Relaxed structures: Ag(111) on CaTiO3(001) (orthorhombic perovskite structure)

The metal film is strained to fit the substrate, and the learned potential PET-MAD placed it. DFT then relaxed the substrate's upper half and the film's two nearest planes, with the rest of the film rigid.

The interface (48 Ag, 16 Ca, 48 O and 16 Ti atoms), relaxed in r2SCAN+rVV10:
128
Lattice="5.4347 0 0 0 15.2156 0 0 0 30.5071" pbc="T T F"
O 4.517 0.058 5.5
O 4.517 3.744 5.5
O 4.517 7.666 5.5
O 4.517 11.352 5.5
O 2.549 5.705 5.979
O 2.549 13.313 5.979
Ca 0.188 5.705 6.199
Ca 0.188 13.313 6.199
Ca 0.227 1.901 6.401
O 2.591 1.901 6.447
Ti 3.031 3.855 6.432
Ti 3.031 7.555 6.432
Ca 0.227 9.509 6.401
O 2.591 9.509 6.447
Ti 3.031 11.463 6.432
Ti 3.031 15.163 6.432
O 1.121 3.99 7.495
O 1.121 7.42 7.495
O 1.121 11.598 7.495
O 1.121 15.028 7.495
O 3.794 4.058 8.058
O 3.794 7.353 8.058
O 3.794 11.666 8.058
O 3.794 14.96 8.058
O 5.297 1.901 8.684
O 5.297 9.509 8.684
Ti 0.14 0.014 9.054
Ca 2.972 1.901 9.133
Ti 0.14 3.789 9.054
Ca 2.568 5.705 9.132
Ti 0.14 7.622 9.054
Ca 2.972 9.509 9.133
Ti 0.14 11.397 9.054
Ca 2.568 13.313 9.132
O 0.127 5.705 9.452
O 0.127 13.313 9.452
O 1.579 0.308 10.22
O 1.579 3.496 10.22
O 1.579 7.916 10.22
O 1.579 11.104 10.22
O 4.303 0.293 10.708
O 4.301 3.51 10.702
O 4.302 7.903 10.703
O 4.303 11.12 10.708
O 2.828 5.707 11.426
O 2.829 13.314 11.435
Ca 5.272 5.709 11.741
Ca 5.279 13.316 11.746
Ti 2.842 0.014 11.848
Ca 0.257 1.905 11.763
Ti 2.844 3.797 11.844
Ti 2.844 7.617 11.845
Ca 0.256 9.509 11.764
Ti 2.843 11.401 11.846
O 2.585 1.906 12.211
O 2.585 9.509 12.21
O 1.051 4.063 12.815
O 1.053 7.354 12.819
O 1.055 11.667 12.829
O 1.055 14.965 12.829
O 3.802 4.027 13.426
O 3.801 7.391 13.427
O 3.787 11.616 13.44
O 3.788 15.016 13.439
O 5.307 1.91 14.29
O 5.305 9.508 14.291
Ti 0.254 3.846 14.417
Ti 0.254 7.573 14.421
Ti 0.243 11.456 14.427
Ti 0.245 15.178 14.428
Ca 2.949 1.899 14.513
Ca 2.946 9.518 14.511
Ca 2.892 5.71 14.779
Ca 2.871 13.316 14.766
O 5.315 5.71 14.892
O 5.289 13.317 14.855
O 1.715 0.111 15.434
O 1.754 3.698 15.382
O 1.749 7.726 15.394
O 1.713 11.307 15.437
Ag 0.331 0.748 17.69
Ag 3.07 0.717 17.723
Ag 1.672 3.301 17.698
Ag 4.381 3.251 17.741
Ag 0.277 5.816 17.669
Ag 1.672 8.325 17.697
Ag 4.384 8.361 17.731
Ag 0.336 10.878 17.703
Ag 3.07 10.901 17.699
Ag 4.432 13.421 17.723
Ag 3.031 5.805 17.907
Ag 1.711 13.423 17.856
Ag 1.684 1.677 20.086
Ag 4.405 1.663 20.127
Ag 0.32 4.217 20.097
Ag 1.659 6.753 20.141
Ag 0.321 9.281 20.104
Ag 3.025 9.282 20.105
Ag 1.682 11.795 20.144
Ag 4.404 11.815 20.116
Ag 0.327 14.361 20.14
Ag 3.033 4.178 20.172
Ag 4.395 6.759 20.164
Ag 3.049 14.355 20.156
Ag 1.677 0.058 22.514
Ag 4.394 0.058 22.514
Ag 0.318 2.593 22.514
Ag 3.035 2.593 22.514
Ag 1.677 5.129 22.514
Ag 4.394 5.129 22.514
Ag 0.318 7.665 22.514
Ag 3.035 7.665 22.514
Ag 1.677 10.201 22.514
Ag 4.394 10.201 22.514
Ag 0.318 12.737 22.514
Ag 3.035 12.737 22.514
Ag 0.318 0.903 24.867
Ag 3.035 0.903 24.867
Ag 1.676 3.439 24.867
Ag 4.394 3.439 24.867
Ag 0.318 5.975 24.867
Ag 3.035 5.975 24.867
Ag 1.676 8.511 24.867
Ag 4.394 8.511 24.867
Ag 0.318 11.047 24.867
Ag 3.035 11.047 24.867
Ag 1.676 13.582 24.867
Ag 4.394 13.582 24.867

The substrate's slab alone (16 Ca, 48 O and 16 Ti atoms), relaxed in r2SCAN+rVV10:
80
Lattice="5.4347 0 0 0 15.2156 0 0 0 30.5071" pbc="T T F"
O 4.517 0.058 5.5
O 4.517 3.744 5.5
O 4.517 7.666 5.5
O 4.517 11.352 5.5
O 2.549 5.705 5.979
O 2.549 13.313 5.979
Ca 0.188 5.705 6.199
Ca 0.188 13.313 6.199
Ca 0.227 1.901 6.401
O 2.591 1.901 6.447
Ti 3.031 3.855 6.432
Ti 3.031 7.555 6.432
Ca 0.227 9.509 6.401
O 2.591 9.509 6.447
Ti 3.031 11.463 6.432
Ti 3.031 15.163 6.432
O 1.121 3.99 7.495
O 1.121 7.42 7.495
O 1.121 11.598 7.495
O 1.121 15.028 7.495
O 3.794 4.058 8.058
O 3.794 7.353 8.058
O 3.794 11.666 8.058
O 3.794 14.96 8.058
O 5.297 1.901 8.684
O 5.297 9.509 8.684
Ti 0.14 0.014 9.054
Ca 2.972 1.901 9.133
Ti 0.14 3.789 9.054
Ca 2.568 5.705 9.132
Ti 0.14 7.622 9.054
Ca 2.972 9.509 9.133
Ti 0.14 11.397 9.054
Ca 2.568 13.313 9.132
O 0.127 5.705 9.452
O 0.127 13.313 9.452
O 1.579 0.308 10.22
O 1.579 3.496 10.22
O 1.579 7.916 10.22
O 1.579 11.104 10.22
O 4.305 0.302 10.692
O 4.305 3.501 10.692
O 4.305 7.91 10.692
O 4.305 11.109 10.692
O 2.836 5.705 11.432
O 2.836 13.313 11.432
Ti 2.855 0.012 11.841
Ca 0.255 1.901 11.76
Ti 2.855 3.791 11.841
Ca 5.289 5.705 11.75
Ti 2.855 7.62 11.841
Ca 0.255 9.509 11.76
Ti 2.855 11.399 11.841
Ca 5.289 13.313 11.75
O 2.576 1.902 12.206
O 2.576 9.509 12.206
O 1.071 4.058 12.832
O 1.07 7.354 12.832
O 1.071 11.665 12.832
O 1.07 14.961 12.832
O 3.827 3.993 13.403
O 3.827 7.418 13.403
O 3.827 11.601 13.403
O 3.827 15.026 13.403
O 5.302 1.902 14.44
O 5.302 9.509 14.44
Ca 2.937 1.901 14.491
Ti 0.307 3.856 14.458
Ti 0.307 7.555 14.458
Ca 2.937 9.509 14.491
Ti 0.307 11.464 14.458
Ti 0.307 15.163 14.458
Ca 2.9 5.705 14.703
Ca 2.9 13.313 14.703
O 5.261 5.705 14.914
O 5.261 13.313 14.914
O 1.791 0.06 15.393
O 1.791 3.743 15.393
O 1.791 7.668 15.393
O 1.791 11.351 15.393

The strained film alone (48 Ag atoms), relaxed in r2SCAN+rVV10:
48
Lattice="5.4347 0 0 0 15.2156 0 0 0 30.5071" pbc="T T F"
Ag 0.356 0.748 17.585
Ag 3.073 0.748 17.585
Ag 1.715 3.284 17.585
Ag 4.432 3.284 17.585
Ag 0.356 5.82 17.585
Ag 3.073 5.82 17.585
Ag 1.715 8.356 17.585
Ag 4.432 8.356 17.585
Ag 0.356 10.892 17.585
Ag 3.073 10.892 17.585
Ag 1.715 13.428 17.585
Ag 4.432 13.428 17.585
Ag 1.716 1.665 19.979
Ag 4.433 1.665 19.979
Ag 0.357 4.201 19.979
Ag 3.074 4.201 19.979
Ag 1.716 6.737 19.979
Ag 4.433 6.737 19.979
Ag 0.357 9.273 19.979
Ag 3.074 9.273 19.979
Ag 1.716 11.809 19.979
Ag 4.433 11.809 19.979
Ag 0.357 14.345 19.979
Ag 3.074 14.345 19.979
Ag 1.717 0.042 22.361
Ag 4.434 0.042 22.361
Ag 0.358 2.578 22.361
Ag 3.075 2.578 22.361
Ag 1.717 5.114 22.361
Ag 4.434 5.114 22.361
Ag 0.358 7.649 22.361
Ag 3.075 7.649 22.361
Ag 1.717 10.185 22.361
Ag 4.434 10.185 22.361
Ag 0.358 12.721 22.361
Ag 3.075 12.721 22.361
Ag 0.358 0.887 24.714
Ag 3.075 0.887 24.714
Ag 1.717 3.423 24.714
Ag 4.434 3.423 24.714
Ag 0.358 5.959 24.714
Ag 3.075 5.959 24.714
Ag 1.717 8.495 24.714
Ag 4.434 8.495 24.714
Ag 0.358 11.031 24.714
Ag 3.075 11.031 24.714
Ag 1.717 13.567 24.714
Ag 4.434 13.567 24.714
